Relaxed structures from a DFT study of an interstitial N2 molecule in amorphous Ga-Zn oxide (Ga:Zn = 1:1)

They can include metastable forms and reference structures, such as a clean host or a free molecule. Learned potentials proposed many of the starting structures, and made any amorphous part.

A periodic cell (Ga36N2O90Zn36), relaxed in r2SCAN:
164
Lattice="12.7133 0 0 0 12.7133 0 0 0 12.7133" pbc="T T T"
Zn 3.657 8.98 0.003
O 2.977 1.548 0.098
Zn 2.628 12.203 0.109
Ga 6.911 9.318 0.212
O 9.556 3.719 0.31
Ga 4.45 6.04 0.362
O 8.03 10.734 0.526
O 5.224 9.869 0.567
O 12.514 9.094 0.694
Zn 5.003 1.803 0.807
Ga 1.471 2.37 0.8
O 2.97 5 0.787
O 0.393 6.457 0.79
O 5.77 12.631 0.98
O 7.032 2.522 1.062
Zn 12.38 12.249 1.08
Ga 7.667 12.465 1.099
O 7.508 7.953 1.281
O 10.733 11.316 1.411
O 0.35 1.187 1.538
N 10.483 1.547 1.533
Ga 6.364 4.165 1.47
O 2.978 8.154 1.64
Zn 9.327 8.268 1.664
Zn 9.522 4.945 1.768
Zn 1.145 7.935 1.799
O 3.134 11.425 1.847
Ga 4.948 11.151 1.876
O 10.407 6.658 1.967
O 5.114 6.345 2.118
O 4.799 3.322 2.17
Ga 11.746 9.823 2.297
O 1.754 3.163 2.437
N 10.227 1.546 2.598
O 7.573 4.935 2.637
Ga 3.134 4.301 2.695
Zn 6.927 6.827 2.699
O 0.213 11.139 2.68
O 8.149 12.586 2.835
Ga 3.805 7.33 3.032
O 10.015 9.471 3.069
Zn 9.784 11.633 3.237
O 12.585 8.296 3.294
O 5.957 10.736 3.319
Ga 1.893 11.315 3.275
Zn 0.829 1.618 3.429
O 9.918 4.083 3.484
Ga 11.472 6.791 3.466
O 2.753 5.915 3.566
O 12.514 5.317 3.749
Ga 5.155 2.479 3.861
O 4.932 0.707 4.021
Zn 6.631 12.436 4.041
O 1.863 0.19 4.144
Ga 8.232 3.795 4.158
O 4.541 8.37 4.319
O 2.053 9.752 4.286
Ga 11.5 3.951 4.397
O 7.582 7.646 4.412
Zn 6.325 9.208 4.358
O 6.865 2.627 4.455
O 3.772 3.513 4.459
O 12.211 2.323 4.607
Zn 9.468 8.587 4.735
Zn 1.381 5.614 4.86
O 10.503 12.182 4.925
O 10.719 7.173 5.107
Zn 0.484 8.896 5.129
Zn 3.408 0.301 5.218
Ga 3.536 9.601 5.302
Zn 10.854 1.233 5.507
O 9.207 2.455 5.687
O 8.154 4.917 5.66
Ga 7.453 6.585 5.949
O 3.908 11.271 5.876
O 7.067 12.391 6.018
Zn 7.504 1.589 6.115
Ga 3.068 3.338 6.135
O 1.479 4.181 6.146
O 0.905 7.096 6.112
O 11.211 4.518 6.242
O 9.494 9.748 6.227
O 6.29 9.585 6.293
Zn 11.12 10.97 6.255
Zn 11.643 6.444 6.627
O 12.692 9.948 6.638
O 3.044 1.578 6.699
Ga 9.484 3.988 6.678
O 5.681 6.604 6.686
Zn 8.126 10.97 6.756
Zn 5.527 11.425 6.826
O 3.484 8.555 6.895
Zn 0.012 3.357 7.116
O 11.486 1.88 7.33
O 4.466 3.813 7.288
Ga 5.333 8.381 7.283
O 8.374 7.005 7.445
Ga 2.156 7.376 7.437
O 6.897 2.167 7.878
Ga 4.912 5.441 7.929
Zn 9.106 8.68 7.879
Zn 5.028 2.147 8.111
O 10.806 11.839 8.081
Zn 0.979 10.341 8.206
O 3.136 6.032 8.34
Zn 2.246 1.099 8.363
O 9.012 4.098 8.426
O 11.677 6.296 8.593
O 8.161 10.265 8.586
Ga 10.878 0.871 8.701
O 5.184 11.023 8.684
Zn 7.863 5.742 8.845
O 1.252 8.281 8.772
O 2.06 11.833 8.81
O 1.038 3.639 8.86
O 5.737 8.482 9.033
Ga 8.145 2.603 9.144
O 10.616 8.877 9.107
O 4.093 0.979 9.252
Ga 12.176 7.92 9.306
O 9.128 1.048 9.43
O 6 5.488 9.444
Ga 2.413 4.689 9.509
Ga 10.836 10.661 9.474
Ga 3.788 11.811 9.514
Ga 6.642 10.106 9.594
Ga 10.702 5.381 9.953
O 12.637 10.594 10.002
O 11.994 1.03 10.135
Ga 0.166 2.69 10.241
O 11.23 3.619 10.248
O 9.089 6.266 10.174
O 1.745 1.524 10.307
O 3.768 3.688 10.262
Zn 0.701 12.44 10.44
Zn 5.736 7.264 10.494
Zn 2.048 7.66 10.653
O 6.948 11.679 10.656
Ga 8.58 12.497 10.714
O 7.6 3.192 10.777
O 1.779 5.795 10.846
Ga 3.506 1.907 10.912
Zn 5.715 3.868 10.917
O 9.955 11.319 10.922
Zn 8.91 7.838 11.124
O 12.627 8.107 11.073
O 7.149 8.735 11.152
O 3.846 11.903 11.333
O 2.299 9.336 11.462
O 5.27 1.882 11.57
Zn 5.618 12.632 11.609
O 11.267 5.83 11.691
Ga 0.548 9.854 11.735
O 4.314 7.286 11.765
O 0.577 3.511 12.247
Zn 11.243 3.955 12.223
O 8.428 0.711 12.347
O 0.817 11.666 12.28
Ga 8.242 2.586 12.408
O 10.067 8.477 12.495
O 5.857 4.932 12.588
Ga 1.367 5.252 12.566
Ga 11.704 7.386 12.58
Zn 9.878 10.471 12.643

A periodic cell (Ga36N2O90Zn36), relaxed in HSE06:
164
Lattice="12.7133 0 0 0 12.7133 0 0 0 12.7133" pbc="T T T"
Zn 3.662 8.95 0.02
O 2.963 1.55 0.09
Zn 2.638 12.203 0.107
Ga 6.91 9.312 0.216
O 9.556 3.712 0.306
Ga 4.458 6.029 0.376
O 8.027 10.728 0.516
O 5.227 9.863 0.568
O 12.516 9.098 0.679
Zn 5 1.794 0.806
Ga 1.464 2.369 0.799
O 2.973 5.003 0.797
O 0.396 6.465 0.774
O 5.774 12.622 0.976
O 7.033 2.515 1.054
Zn 12.394 12.247 1.079
Ga 7.667 12.454 1.093
O 7.514 7.951 1.284
O 10.743 11.307 1.407
O 0.325 1.204 1.53
N 10.455 1.542 1.53
Ga 6.367 4.148 1.475
O 2.975 8.149 1.663
Zn 9.336 8.252 1.666
Zn 9.518 4.923 1.781
Zn 1.14 7.937 1.792
O 3.142 11.427 1.848
Ga 4.95 11.143 1.87
O 10.388 6.639 1.999
O 5.115 6.345 2.126
O 4.806 3.314 2.174
Ga 11.748 9.822 2.286
O 1.767 3.152 2.432
N 10.21 1.555 2.59
O 7.566 4.922 2.641
Ga 3.14 4.29 2.697
Zn 6.933 6.817 2.696
O 0.229 11.124 2.659
O 8.147 12.569 2.825
Ga 3.804 7.315 3.041
O 10.026 9.464 3.063
Zn 9.79 11.632 3.236
O 12.581 8.296 3.286
O 5.951 10.724 3.312
Ga 1.897 11.312 3.27
Zn 0.821 1.616 3.423
O 9.906 4.067 3.498
Ga 11.47 6.797 3.472
O 2.765 5.897 3.575
O 12.501 5.32 3.765
Ga 5.161 2.478 3.865
O 4.938 0.713 4.019
Zn 6.627 12.421 4.034
O 1.862 0.187 4.132
Ga 8.223 3.799 4.171
O 4.527 8.363 4.324
O 2.055 9.759 4.288
Ga 11.489 3.953 4.403
O 7.573 7.642 4.418
Zn 6.306 9.201 4.368
O 6.863 2.632 4.465
O 3.782 3.509 4.46
O 12.206 2.332 4.601
Zn 9.471 8.588 4.732
Zn 1.38 5.605 4.859
O 10.528 12.185 4.914
O 10.731 7.186 5.113
Zn 0.491 8.897 5.126
Zn 3.405 0.302 5.205
Ga 3.533 9.6 5.303
Zn 10.859 1.238 5.505
O 9.201 2.453 5.701
O 8.151 4.923 5.665
O 3.905 11.271 5.863
Ga 7.445 6.589 5.954
O 7.063 12.384 6.011
Zn 7.5 1.582 6.121
Ga 3.079 3.342 6.133
O 1.487 4.168 6.142
O 0.918 7.093 6.113
O 11.2 4.516 6.247
O 9.487 9.758 6.215
O 6.277 9.583 6.299
Zn 11.115 10.975 6.262
Zn 11.654 6.437 6.622
O 12.704 9.966 6.625
O 3.073 1.586 6.7
Ga 9.476 3.985 6.679
O 5.679 6.612 6.701
Zn 8.114 10.964 6.758
Zn 5.517 11.422 6.819
O 3.484 8.556 6.894
Zn 0.013 3.362 7.117
O 11.498 1.875 7.333
O 4.465 3.829 7.29
Ga 5.328 8.386 7.295
O 8.356 7.017 7.448
Ga 2.162 7.378 7.437
O 6.884 2.134 7.887
Ga 4.911 5.449 7.94
Zn 9.112 8.688 7.87
Zn 5.013 2.149 8.095
O 10.81 11.851 8.089
Zn 0.981 10.356 8.196
O 3.133 6.035 8.343
Zn 2.254 1.091 8.356
O 8.982 4.078 8.415
O 11.681 6.313 8.595
O 8.146 10.258 8.58
Ga 10.877 0.879 8.702
O 5.186 11.048 8.684
Zn 7.876 5.738 8.847
O 1.257 8.285 8.764
O 2.066 11.841 8.806
O 1.041 3.655 8.865
O 5.704 8.508 9.047
Ga 8.128 2.588 9.142
O 10.646 8.905 9.058
O 4.088 0.988 9.259
Ga 12.181 7.939 9.288
O 9.128 1.048 9.433
O 6.002 5.504 9.444
Ga 2.415 4.695 9.516
Ga 10.85 10.672 9.474
Ga 3.788 11.823 9.513
Ga 6.633 10.117 9.587
Ga 10.726 5.404 9.961
O 12.646 10.605 10.003
O 11.993 1.047 10.13
Ga 0.168 2.701 10.233
O 11.245 3.643 10.246
O 9.107 6.269 10.168
O 1.741 1.537 10.298
O 3.767 3.691 10.261
Zn 0.697 12.455 10.443
Zn 5.73 7.275 10.498
Zn 2.033 7.667 10.639
O 6.952 11.678 10.652
Ga 8.583 12.492 10.712
O 7.591 3.173 10.776
Ga 3.499 1.914 10.91
Zn 5.713 3.866 10.931
O 1.794 5.798 10.856
O 9.954 11.313 10.915
O 12.625 8.123 11.054
Zn 8.885 7.799 11.174
O 7.144 8.717 11.163
O 3.848 11.902 11.327
O 2.301 9.323 11.483
O 5.256 1.882 11.575
Zn 5.618 12.634 11.603
O 11.266 5.843 11.697
Ga 0.562 9.863 11.731
O 4.325 7.272 11.786
Zn 11.241 3.964 12.216
O 8.424 0.706 12.344
O 0.583 3.521 12.254
O 0.825 11.671 12.274
Ga 8.244 2.58 12.404
O 10.074 8.469 12.502
O 5.859 4.923 12.604
Ga 1.377 5.252 12.571
Ga 11.721 7.401 12.56
Zn 9.876 10.47 12.641
